Relaxed surfaces of Rh2BiTe3 (Pm)

Miller indices refer to the conventional cell with roughly a = 5.6 Å, b = 4.0 Å, c = 6.5 Å, beta = 90.0°. A slab's termination, or an adsorbate's site, needn't be the most stable one. Unless it was free, the lattice is the bulk crystal's, which may come from another functional.

A (110) slab (3 Bi, 6 Rh and 9 Te atoms), relaxed in RPBE with the first 10 atoms held:
18
Lattice="6.5781 0 0 -0.1841 6.9272 0 0 0 22.6297" pbc="T T F"
Te 1.039 0.404 6.048
Te 2.391 3.903 5.988
Rh 3.254 1.528 6.895
Rh 0.106 4.918 6.868
Te 5.728 2.415 7.393
Bi 4.123 5.9 7.407
Te 2.453 1.539 9.326
Te 0.824 4.984 9.312
Rh 0.032 2.491 10.045
Rh 3.163 6.012 10.088
Te 5.72 0.057 10.731
Bi 4.179 3.537 10.706
Te 0.852 2.617 12.673
Te 2.296 6.134 12.74
Rh 6.551 0.097 13.146
Rh 3.255 3.632 13.185
Te 5.54 4.638 13.962
Bi 4.231 1.224 14.113

A (110) slab with C added as an adsorbate (3 Bi, 1 C, 6 Rh and 9 Te atoms), relaxed in RPBE with the first 10 atoms held:
19
Lattice="6.5781 0 0 -0.1841 6.9272 0 0 0 22.6297" pbc="T T F"
Bi 4.21 1.198 5.954
Te 5.529 4.624 6.098
Rh 6.546 0.089 6.917
Rh 3.227 3.622 6.852
Te 0.828 2.612 7.423
Te 2.29 6.127 7.367
Te 5.747 0.025 9.331
Bi 4.135 3.514 9.312
Rh 3.163 6.012 10.041
Rh 0.032 2.491 10.084
Te 0.852 4.961 10.718
Te 2.426 1.504 10.804
Te 5.646 2.478 12.659
Bi 4.198 5.937 12.656
Rh 0.343 4.769 13.238
Rh 3.24 1.605 13.254
C 2.312 5.159 13.793
Te 1.554 0.034 14.499
Te 2.103 3.389 14.884

A (110) slab with C added as an adsorbate (3 Bi, 1 C, 6 Rh and 9 Te atoms), relaxed in RPBE with the first 10 atoms held:
19
Lattice="6.5781 0 0 -0.1841 6.9272 0 0 0 22.6297" pbc="T T F"
Bi 4.21 1.198 5.954
Te 5.529 4.624 6.098
Rh 6.546 0.089 6.917
Rh 3.227 3.622 6.852
Te 0.828 2.612 7.423
Te 2.29 6.127 7.367
Te 5.747 0.025 9.331
Bi 4.135 3.514 9.312
Rh 3.163 6.012 10.041
Rh 0.032 2.491 10.084
Te 2.443 1.507 10.674
Te 0.808 4.997 10.805
Te 5.816 2.39 12.642
Bi 4.065 5.804 12.722
Rh 3.123 1.454 13.134
Rh 0.06 4.919 13.284
C 1.168 1.743 13.682
Te 1.961 3.566 14.557
Te 1.097 6.858 14.751

A (110) slab with C added as an adsorbate (3 Bi, 1 C, 6 Rh and 9 Te atoms), relaxed in RPBE with the first 10 atoms held:
19
Lattice="6.5781 0 0 -0.1841 6.9272 0 0 0 22.6297" pbc="T T F"
Te 1.039 0.404 6.048
Te 2.391 3.903 5.988
Rh 3.254 1.528 6.895
Rh 0.106 4.918 6.868
Te 5.728 2.415 7.393
Bi 4.123 5.9 7.407
Te 2.453 1.539 9.326
Te 0.824 4.984 9.312
Rh 0.032 2.491 10.045
Rh 3.163 6.012 10.088
Te 5.746 0.027 10.722
Bi 4.165 3.527 10.724
Te 0.823 2.645 12.651
Te 2.357 6.081 12.7
Rh 3.236 3.587 13.232
Rh 0.079 0.107 13.638
Te 5.508 4.469 14.182
Bi 4.028 1.185 14.296
C 0.633 0.507 15.174

A (110) slab (3 Bi, 6 Rh and 9 Te atoms), relaxed in RPBE with the first 10 atoms held:
18
Lattice="6.5781 0 0 -0.1841 6.9272 0 0 0 22.6297" pbc="T T F"
Bi 4.21 1.198 5.954
Te 5.529 4.624 6.098
Rh 6.546 0.089 6.917
Rh 3.227 3.622 6.852
Te 0.828 2.612 7.423
Te 2.29 6.127 7.367
Te 5.747 0.025 9.331
Bi 4.135 3.514 9.312
Rh 3.163 6.012 10.041
Rh 0.032 2.491 10.084
Te 2.429 1.505 10.718
Te 0.833 4.97 10.726
Te 5.718 2.408 12.704
Bi 4.125 5.885 12.706
Rh 3.241 1.506 13.162
Rh 0.11 4.904 13.184
Te 1.036 0.381 14.026
Te 2.379 3.873 14.075

A (110) slab with CH3 added as an adsorbate (3 Bi, 1 C, 3 H, 6 Rh and 9 Te atoms), relaxed in RPBE with the first 10 atoms held:
22
Lattice="6.5781 0 0 -0.1841 6.9272 0 0 0 22.6297" pbc="T T F"
Bi 4.21 1.198 5.954
Te 5.529 4.624 6.098
Rh 6.546 0.089 6.917
Rh 3.227 3.622 6.852
Te 0.828 2.612 7.423
Te 2.29 6.127 7.367
Te 5.747 0.025 9.331
Bi 4.135 3.514 9.312
Rh 3.163 6.012 10.041
Rh 0.032 2.491 10.084
Te 2.431 1.503 10.725
Te 0.825 4.98 10.755
Te 5.741 2.44 12.67
Bi 4.103 5.931 12.682
Rh 3.249 1.549 13.161
Rh 0.047 4.942 13.342
Te 1.031 0.472 14.061
Te 2.407 3.926 14.057
C 5.976 4.748 15.394
H 5.617 3.723 15.557
H 5.161 5.452 15.613
H 0.229 4.948 16.083

A (110) slab with CH3 added as an adsorbate (3 Bi, 1 C, 3 H, 6 Rh and 9 Te atoms), relaxed in RPBE with the first 10 atoms held:
22
Lattice="6.5781 0 0 -0.1841 6.9272 0 0 0 22.6297" pbc="T T F"
Te 1.039 0.404 6.048
Te 2.391 3.903 5.988
Rh 3.254 1.528 6.895
Rh 0.106 4.918 6.868
Te 5.728 2.415 7.393
Bi 4.123 5.9 7.407
Te 2.453 1.539 9.326
Te 0.824 4.984 9.312
Rh 0.032 2.491 10.045
Rh 3.163 6.012 10.088
Bi 4.174 3.53 10.711
Te 5.74 0.035 10.75
Te 0.806 2.605 12.642
Te 2.289 6.113 12.693
Rh 3.222 3.609 13.17
Rh 6.552 0.092 13.303
Te 5.51 4.573 14.01
Bi 4.154 1.198 14.121
C 0.577 0.305 15.372
H 0.976 1.314 15.541
H 1.17 6.491 15.601
H 6.315 0.14 16.062

A (110) slab with CH3 added as an adsorbate (3 Bi, 1 C, 3 H, 6 Rh and 9 Te atoms), relaxed in RPBE with the first 10 atoms held:
22
Lattice="6.5781 0 0 -0.1841 6.9272 0 0 0 22.6297" pbc="T T F"
Te 1.039 0.404 6.048
Te 2.391 3.903 5.988
Rh 3.254 1.528 6.895
Rh 0.106 4.918 6.868
Te 5.728 2.415 7.393
Bi 4.123 5.9 7.407
Te 2.453 1.539 9.326
Te 0.824 4.984 9.312
Rh 0.032 2.491 10.045
Rh 3.163 6.012 10.088
Te 5.746 0.023 10.696
Bi 4.162 3.537 10.718
Te 0.821 2.549 12.689
Te 2.234 6.017 12.702
Rh 3.201 3.596 13.239
Rh 6.369 6.922 13.186
Bi 4.201 1.145 13.976
Te 5.501 4.566 14.056
C 3.765 0.79 16.223
H 2.712 1.033 16.406
H 3.797 6.67 16.458
H 4.423 1.464 16.785
